Relaxed structures: I41/amd Sn(110) on Pm-3m FeNi3(110)

4 cells of Sn(110) on 3 of FeNi3(110), with [001] along [1-11]; the film is strained by +4.0% and −4.7% in the plane and +0.1% along its normal. The learned potential PET-MAD placed the film on the substrate, for up to three pairs of terminations. DFT then relaxed up to 6 Å on each side of the interface, with the rest of the substrate held and the rest of the film rigid, and the same atoms of each slab alone.

The interface (Fe15Ni45Sn24), relaxed in r2SCAN+rVV10:
84
Lattice="3.5046 4.9563 0 -7.0092 4.9563 0 0 0 38.4" pbc="T T F"
Ni -1.752 1.239 7.427
Ni -5.257 3.717 7.427
Ni -1.752 3.717 7.427
Ni 1.752 3.717 7.427
Ni -5.257 6.195 7.427
Ni -1.752 6.195 7.427
Fe 0 0 8.666
Ni -3.505 2.478 8.666
Ni 0 2.478 8.666
Fe -3.505 4.956 8.666
Fe 0 4.956 8.666
Ni -3.505 7.434 8.666
Ni -1.752 1.239 9.905
Ni -5.257 3.717 9.905
Ni -1.752 3.717 9.905
Ni 1.752 3.717 9.905
Ni -5.257 6.195 9.905
Ni -1.752 6.195 9.905
Ni 0 0 11.144
Fe -3.505 2.478 11.144
Fe 0 2.478 11.144
Ni -3.505 4.956 11.144
Ni 0 4.956 11.144
Fe -3.505 7.434 11.144
Ni -1.752 1.239 12.383
Ni -5.257 3.717 12.383
Ni -1.752 3.717 12.383
Ni 1.752 3.717 12.383
Ni -5.257 6.195 12.383
Ni -1.752 6.195 12.383
Fe -0.001 0.002 13.622
Ni -3.505 2.479 13.624
Ni 0 2.478 13.62
Fe -3.504 4.957 13.617
Fe 0 4.955 13.623
Ni -3.504 7.435 13.623
Ni -5.261 3.722 14.855
Ni -1.754 3.718 14.862
Ni 1.757 3.72 14.858
Ni -5.255 6.196 14.857
Ni -1.747 6.191 14.857
Ni 1.747 6.195 14.859
Ni -0.002 0.012 16.102
Fe 0 2.481 16.1
Ni 0.004 4.949 16.107
Ni -3.505 4.956 16.078
Fe -3.497 7.431 16.113
Fe -0.008 7.437 16.118
Ni -1.767 1.251 17.33
Ni -5.259 3.734 17.319
Ni 1.775 3.715 17.326
Ni -1.757 6.175 17.326
Ni -1.775 3.707 17.365
Ni -5.235 6.21 17.35
Ni 0.013 2.485 18.514
Fe -3.52 4.952 18.518
Fe 0.022 0.046 18.558
Fe -0.007 4.917 18.556
Ni -0.068 7.419 18.599
Ni -3.444 7.453 18.591
Sn -1.706 1.603 20.113
Sn 1.729 3.391 20.125
Sn -5.2 3.914 20.215
Sn -1.837 5.985 20.185
Sn -2.269 2.663 22.793
Sn -0.761 5.312 22.816
Sn -4.779 7.231 22.78
Sn -6.16 4.548 22.908
Sn -2.511 6.634 24.724
Sn -0.964 1.043 24.828
Sn 0.685 3.607 24.846
Sn -4.013 3.983 24.873
Sn -1.499 4.144 26.9
Sn -5.88 5.383 26.9
Sn 0.253 6.623 26.9
Sn -4.128 7.862 26.9
Sn -0.191 2.271 29.038
Sn -4.572 3.51 29.038
Sn 1.561 4.749 29.038
Sn -2.819 5.988 29.038
Sn -2.373 2.918 30.992
Sn -0.621 5.396 30.992
Sn -5.002 6.635 30.992
Sn -3.249 9.113 30.992

The strained slab of I41/amd Sn(110) alone (Sn24), relaxed in r2SCAN+rVV10:
24
Lattice="3.5046 4.9563 0 -7.0092 4.9563 0 0 0 24" pbc="T T F"
Sn 0.078 2.775 6.783
Sn -4.303 4.016 6.784
Sn 1.831 5.253 6.784
Sn -2.549 6.493 6.787
Sn -2.354 2.772 8.671
Sn -0.6 5.248 8.672
Sn -4.981 6.494 8.672
Sn -3.227 8.972 8.673
Sn -0.899 1.54 11.042
Sn 0.854 4.018 11.042
Sn -3.524 5.263 11.043
Sn -1.772 7.741 11.043
Sn -1.48 4.163 13.025
Sn -5.86 5.402 13.025
Sn 0.273 6.641 13.025
Sn -4.108 7.88 13.025
Sn -0.171 2.289 15.162
Sn -4.552 3.528 15.162
Sn 1.581 4.767 15.162
Sn -2.799 6.006 15.162
Sn -2.353 2.936 17.116
Sn -0.601 5.414 17.116
Sn -4.982 6.653 17.116
Sn -3.229 9.131 17.116

The interface (Fe15Ni45Sn24), relaxed in r2SCAN+rVV10:
84
Lattice="3.5046 4.9563 0 -7.0092 4.9563 0 0 0 38.4" pbc="T T F"
Ni 0 0 7.53
Fe -3.505 2.478 7.53
Fe 0 2.478 7.53
Ni -3.505 4.956 7.53
Ni 0 4.956 7.53
Fe -3.505 7.434 7.53
Ni -1.752 1.239 8.769
Ni -5.257 3.717 8.769
Ni -1.752 3.717 8.769
Ni 1.752 3.717 8.769
Ni -5.257 6.195 8.769
Ni -1.752 6.195 8.769
Fe 0 0 10.008
Ni -3.505 2.478 10.008
Ni 0 2.478 10.008
Fe -3.505 4.956 10.008
Fe 0 4.956 10.008
Ni -3.505 7.434 10.008
Ni -1.752 1.239 11.247
Ni -5.257 3.717 11.247
Ni -1.752 3.717 11.247
Ni 1.752 3.717 11.247
Ni -5.257 6.195 11.247
Ni -1.752 6.195 11.247
Ni 0 0 12.486
Fe -3.505 2.478 12.486
Fe 0 2.478 12.486
Ni -3.505 4.956 12.486
Ni 0 4.956 12.486
Fe -3.505 7.434 12.486
Ni -1.752 1.242 13.726
Ni -5.256 3.723 13.724
Ni -1.75 3.72 13.72
Ni 1.752 3.72 13.726
Ni -5.258 6.198 13.72
Ni -1.752 6.195 13.724
Fe -0.009 0.009 14.978
Ni -3.51 2.484 14.955
Ni 0 2.483 14.978
Fe -3.503 4.962 14.99
Fe 0.01 4.957 14.977
Ni -3.497 7.439 14.953
Ni -1.758 1.255 16.208
Ni -5.264 3.74 16.194
Ni -1.75 3.712 16.18
Ni 1.76 3.715 16.207
Ni -5.256 6.215 16.176
Ni -1.741 6.187 16.196
Ni -0.004 0.049 17.414
Ni 0.007 4.927 17.414
Ni -3.504 4.966 17.445
Fe -3.463 7.431 17.411
Fe -0.04 7.457 17.419
Fe 0.003 2.489 17.562
Ni -1.807 3.73 18.601
Ni -5.206 6.202 18.595
Ni 1.856 3.743 18.683
Ni -1.69 6.182 18.698
Ni 1.666 6.199 18.679
Ni -1.817 8.709 18.694
Sn 0.067 0.401 20.198
Sn -3.477 2.717 20.203
Sn -0.046 4.6 20.166
Sn -3.536 7.221 20.182
Sn -0.108 2.559 22.515
Sn -4.388 3.783 22.757
Sn -2.817 6.313 22.831
Sn 1.666 5.043 22.892
Sn -2.278 3.046 24.696
Sn -5.002 6.997 24.668
Sn -0.625 5.576 24.766
Sn -3.077 9.383 24.774
Sn -0.973 1.307 26.822
Sn 0.779 3.786 26.822
Sn -3.602 5.024 26.822
Sn -1.85 7.503 26.822
Sn -1.424 4.395 28.96
Sn -5.804 5.634 28.96
Sn 0.329 6.873 28.96
Sn -4.052 8.112 28.96
Sn -0.087 2.553 30.914
Sn -4.467 3.792 30.914
Sn 1.666 5.031 30.914
Sn -2.715 6.27 30.914
